Relaxed structures: Fm-3m CdF2(111) on P4bm Ba2TiSi2O8(100)

7 cells of CdF2(111) on 2 of Ba2TiSi2O8(100), with [2-31] along [01-1]; the film is strained by +2.5% and −2.1% in the plane and +0.0% along its normal. The learned potential PET-MAD placed the film on the substrate, for up to three pairs of terminations. DFT then relaxed up to 6 Å on each side of the interface, with the rest of the substrate held and the rest of the film rigid, and the same atoms of each slab alone.

The interface (20 Ba, 42 Cd, 84 F, 80 O, 20 Si and 10 Ti atoms), relaxed in r2SCAN+rVV10:
256
Lattice="5.1564 8.5344 0 -5.1564 8.5344 0 0 0 53.76" pbc="T T F"
O -2.171 4.751 6.883
O -2.171 13.286 6.883
Ba -0.143 3.492 7.623
Ba -0.143 12.027 7.623
Si -2.708 5.61 8.11
Si 2.449 5.61 8.11
O 0.863 5.601 8.308
O 0.863 14.136 8.308
O -2.136 7.144 8.39
O 3.02 7.144 8.39
O -2.067 4.696 9.453
Ti -2.567 8.612 9.466
Ti 2.59 8.612 9.466
O -1.999 10.504 9.463
O 3.157 10.504 9.463
O -2.067 13.23 9.453
O -4.221 8.645 9.748
O 0.936 8.645 9.748
O 0.938 3.299 10.228
O 0.938 11.833 10.228
Si -2.622 11.861 10.227
Si 2.534 11.861 10.227
Ba 0.015 5.88 10.715
Ba 0.015 14.414 10.715
O -1.871 7.959 11.081
O 3.285 7.959 11.081
O -1.98 3.444 11.729
O -1.98 11.978 11.729
Ba 0.011 1.587 12.031
Ba 0.011 10.121 12.031
Si -2.535 7.442 12.489
Si 2.621 7.442 12.489
O -4.113 7.458 12.542
O 1.043 7.458 12.542
O -1.83 6.033 12.874
O 3.326 6.033 12.874
Ti -2.392 4.267 13.534
O 1.063 4.267 13.534
O -1.905 8.534 13.534
O 3.251 8.534 13.534
Ti -2.392 12.802 13.534
O 1.063 12.802 13.534
O -1.83 11.036 14.193
O 3.326 11.036 14.193
O -4.104 9.608 14.607
Si -2.512 9.627 14.626
O 1.052 9.608 14.607
Si 2.644 9.627 14.626
Ba -0.012 7.056 15.012
Ba -0.012 15.591 15.012
O -1.83 4.926 15.3
O -1.83 13.461 15.3
O -1.83 9.194 16.035
O 3.326 9.194 16.035
Ba -0.012 2.789 16.323
Ba -0.012 11.323 16.323
O 1.052 5.341 16.727
Si -2.512 5.36 16.708
Si 2.644 5.36 16.708
O 1.052 13.875 16.727
O -1.83 6.768 17.141
O 3.326 6.768 17.141
O -1.905 4.267 17.801
O -4.093 8.534 17.801
Ti -2.392 8.534 17.801
O 1.063 8.534 17.801
Ti 2.764 8.534 17.801
O -1.905 12.802 17.801
O -1.83 10.3 18.46
O 3.326 10.3 18.46
O 1.052 3.194 18.874
Si -2.512 11.709 18.894
O 1.052 11.728 18.874
Si 2.644 11.709 18.894
Ba -0.012 5.745 19.279
Ba -0.012 14.28 19.279
O -1.83 7.875 19.567
O 3.326 7.875 19.567
O -1.83 3.608 20.302
O -1.83 12.142 20.302
Ba -0.012 1.478 20.59
Ba -0.012 10.012 20.59
Si -2.512 7.441 20.975
Si 2.644 7.441 20.975
O -4.104 7.461 20.994
O 1.052 7.461 20.994
O -1.83 6.033 21.409
O 3.326 6.033 21.409
Ti -2.392 4.267 22.068
O 1.063 4.267 22.068
O -1.905 8.534 22.068
O 3.251 8.534 22.068
Ti -2.392 12.802 22.068
O 1.063 12.802 22.068
O -1.83 11.036 22.727
O 3.326 11.036 22.727
O -4.118 9.631 23.057
Si -2.531 9.627 23.14
O 1.035 9.607 23.122
Si 2.619 9.64 23.121
Ba -0.011 7.01 23.517
Ba 0.02 15.499 23.487
O -1.816 4.999 23.803
O -1.872 13.53 23.859
O 3.28 9.178 24.549
O -1.929 9.117 24.572
Ba 0.094 2.685 24.926
Ba -0.004 11.055 25.116
Si -2.544 5.215 25.231
O 1.021 13.681 25.193
O 1.056 5.29 25.308
Si 2.652 5.274 25.321
O -2.023 6.656 25.845
O -4.359 8.562 25.793
O 3.317 6.667 25.919
O 1.055 8.396 26.036
O -1.896 3.992 26.161
Ti 2.733 8.494 26.193
Ti -2.743 8.489 26.266
O -1.923 12.62 26.329
O -2.088 10.108 27.066
O 3.205 10.037 27.191
Si 2.721 11.59 27.474
O 1.144 11.762 27.53
Ba -0.063 5.93 27.595
Si -2.483 11.617 27.582
Ba 0.132 14.187 27.648
O 1.087 3.295 27.66
F -3.183 7.688 28.034
O -1.605 3.72 28.69
F 3.362 7.069 28.871
O -1.59 12.08 28.862
F 0.649 8.026 29.305
F 1.145 5.161 29.702
Cd 0.341 3.013 29.8
F -2.123 6.162 29.837
F -3.409 9.828 29.963
Cd 2.609 8.774 30.281
F 0.465 13.981 30.302
Cd -3.628 7.687 30.407
Cd -1.172 10.45 30.35
Cd -1.843 13.853 30.445
Cd 2.319 12.473 30.454
F 1.041 10.57 30.683
Cd -0.165 6.618 30.844
F 3.778 10.542 30.774
F 4.66 8.09 31.152
F -1.506 8.376 31.22
F -0.778 4.519 31.404
F 2.007 6.907 31.421
F -2.551 11.955 31.368
F 1.887 12.653 32.612
F -3.667 7.645 32.714
F 2.657 9.058 32.735
F -0.811 10.321 32.733
F -1.399 13.92 32.714
F 0.574 2.747 32.898
F -0.153 6.597 33.038
Cd -0.243 0.798 33.267
Cd -0.803 4.433 33.615
Cd 2.148 7.001 33.636
Cd -1.594 8.241 33.604
Cd 1.299 10.65 33.558
Cd -2.362 11.813 33.572
Cd 0.631 14.284 33.611
F 1.425 4.936 34.317
F -2.354 6.043 34.348
F 4.32 7.432 34.308
F -3.048 9.75 34.335
F 3.461 11.028 34.316
F 0.597 8.633 34.375
F -0.137 12.259 34.381
F -0.083 0.891 35.888
F -0.82 4.549 35.888
F 2.127 6.987 35.888
F -1.556 8.207 35.888
F 1.39 10.645 35.888
F -2.293 11.864 35.888
F 0.654 14.303 35.888
Cd 1.384 4.949 36.665
Cd -2.299 6.168 36.665
Cd 4.33 7.388 36.665
Cd 0.647 8.607 36.665
Cd -3.036 9.826 36.665
Cd 3.594 11.045 36.665
Cd -0.09 12.264 36.665
F 0.639 2.911 37.441
F -0.097 6.569 37.441
F -3.781 7.788 37.441
F 2.849 9.007 37.441
F -0.834 10.226 37.441
F 2.112 12.665 37.441
F -1.571 13.884 37.441
F 1.39 4.955 38.992
F -2.293 6.175 38.992
F 4.337 7.394 38.992
F 0.654 8.613 38.992
F -3.029 9.832 38.992
F 3.6 11.051 38.992
F -0.083 12.271 38.992
Cd 0.647 2.917 39.769
Cd -0.089 6.575 39.769
Cd -3.773 7.794 39.769
Cd 2.857 9.013 39.769
Cd -0.826 10.232 39.769
Cd 2.12 12.671 39.769
Cd -1.563 13.89 39.769
F -0.098 0.879 40.545
F -0.834 4.537 40.545
F 2.112 6.975 40.545
F -1.571 8.194 40.545
F 1.376 10.633 40.545
F -2.307 11.852 40.545
F 0.639 14.29 40.545
F 0.681 2.941 42.081
F -0.056 6.599 42.081
F -3.739 7.818 42.081
F 2.891 9.037 42.081
F -0.792 10.256 42.081
F 2.154 12.695 42.081
F -1.529 13.914 42.081
Cd -0.054 0.907 42.859
Cd -0.79 4.565 42.859
Cd 2.156 7.003 42.859
Cd -1.527 8.222 42.859
Cd 1.419 10.661 42.859
Cd -2.264 11.88 42.859
Cd 0.683 14.318 42.859
F 1.417 4.968 43.619
F -2.266 6.188 43.619
F 4.363 7.407 43.619
F 0.68 8.626 43.619
F -3.003 9.845 43.619
F 3.627 11.064 43.619
F -0.057 12.284 43.619
F -0.017 0.933 45.163
F -0.753 4.591 45.163
F 2.193 7.029 45.163
F -1.49 8.248 45.163
F 1.457 10.687 45.163
F -2.227 11.906 45.163
F 0.72 14.344 45.163
Cd -1.491 2.56 45.954
Cd 1.455 4.998 45.954
Cd -2.228 6.217 45.954
Cd 4.402 7.437 45.954
Cd 0.719 8.656 45.954
Cd -2.965 9.875 45.954
Cd -0.018 12.313 45.954
F 0.747 2.976 46.735
F 0.011 6.634 46.735
F -3.672 7.853 46.735
F 2.957 9.072 46.735
F -0.726 10.291 46.735
F 2.221 12.73 46.735
F -1.463 13.949 46.735

The strained slab of Fm-3m CdF2(111) alone (42 Cd and 84 F atoms), relaxed in r2SCAN+rVV10:
126
Lattice="5.1564 8.5344 0 -5.1564 8.5344 0 0 0 30.24" pbc="T T F"
F -1.427 2.453 6.614
F 1.52 4.891 6.614
F -2.163 6.111 6.615
F 0.783 8.549 6.614
F -2.9 9.768 6.614
F 0.047 12.206 6.614
F -0.69 15.864 6.614
Cd 0.811 2.869 7.393
Cd 0.075 6.527 7.393
Cd -3.609 7.746 7.393
Cd 3.021 8.965 7.393
Cd -0.663 10.184 7.393
Cd 2.284 12.623 7.393
Cd -1.399 13.842 7.393
F 0.07 0.835 8.162
F -0.667 4.493 8.162
F 2.28 6.931 8.162
F -1.404 8.15 8.162
F 1.543 10.589 8.162
F -2.14 11.808 8.162
F 0.806 14.247 8.163
F 0.847 2.896 9.71
F 0.111 6.554 9.709
F -3.573 7.772 9.709
F 3.057 8.992 9.709
F -0.626 10.211 9.709
F 2.32 12.649 9.709
F -1.363 13.869 9.708
Cd 0.11 0.861 10.481
Cd -0.627 4.519 10.481
Cd 2.32 6.957 10.481
Cd -1.364 8.176 10.481
Cd 1.583 10.614 10.481
Cd -2.1 11.834 10.481
Cd 0.846 14.272 10.481
F -1.365 2.484 11.252
F 1.581 4.923 11.252
F -2.102 6.142 11.252
F 0.844 8.58 11.252
F -2.839 9.799 11.252
F 0.108 12.237 11.252
F -0.628 15.895 11.252
F 0.151 0.888 12.792
F -0.585 4.546 12.792
F 2.361 6.984 12.792
F -1.322 8.204 12.792
F 1.625 10.642 12.792
F -2.059 11.861 12.792
F 0.888 14.299 12.792
Cd -1.329 2.508 13.569
Cd 1.618 4.946 13.569
Cd -2.065 6.165 13.569
Cd 0.881 8.604 13.569
Cd -2.802 9.823 13.569
Cd 0.145 12.261 13.569
Cd -0.592 15.919 13.569
F 0.873 2.908 14.345
F 0.137 6.566 14.345
F -3.546 7.785 14.345
F 3.083 9.004 14.345
F -0.6 10.223 14.345
F 2.347 12.662 14.345
F -1.336 13.881 14.345
F -1.322 2.514 15.896
F 1.625 4.952 15.896
F -2.058 6.171 15.896
F 0.888 8.61 15.896
F -2.795 9.829 15.896
F 0.151 12.267 15.896
F -0.585 15.925 15.896
Cd 0.881 2.914 16.673
Cd 0.145 6.572 16.673
Cd -3.538 7.791 16.673
Cd 3.091 9.01 16.673
Cd -0.592 10.229 16.673
Cd 2.355 12.668 16.673
Cd -1.329 13.887 16.673
F 0.137 0.876 17.449
F -0.6 4.534 17.449
F 2.347 6.972 17.449
F -1.336 8.191 17.449
F 1.61 10.63 17.449
F -2.073 11.849 17.449
F 0.873 14.287 17.449
F 0.915 2.938 18.985
F 0.179 6.595 18.985
F -3.505 7.815 18.985
F 3.125 9.034 18.985
F -0.558 10.253 18.985
F 2.389 12.691 18.985
F -1.295 13.911 18.985
Cd 0.18 0.904 19.763
Cd -0.556 4.562 19.763
Cd 2.39 7 19.763
Cd -1.293 8.219 19.763
Cd 1.654 10.658 19.763
Cd -2.029 11.877 19.763
Cd 0.917 14.315 19.763
F -1.295 2.527 20.523
F 1.651 4.965 20.523
F -2.032 6.184 20.523
F 0.914 8.623 20.523
F -2.769 9.842 20.523
F 0.178 12.28 20.523
F -0.559 15.938 20.523
F 0.218 0.93 22.067
F -0.519 4.588 22.067
F 2.428 7.026 22.067
F -1.256 8.245 22.067
F 1.691 10.684 22.067
F -1.992 11.903 22.067
F 0.954 14.341 22.067
Cd -1.257 2.557 22.858
Cd 1.69 4.995 22.858
Cd -1.994 6.214 22.858
Cd 0.953 8.652 22.858
Cd -2.73 9.872 22.858
Cd 0.216 12.31 22.858
Cd -0.52 15.968 22.858
F 0.982 2.973 23.639
F 0.245 6.63 23.639
F -3.438 7.85 23.639
F 3.192 9.069 23.639
F -0.492 10.288 23.639
F 2.455 12.726 23.639
F -1.228 13.946 23.639
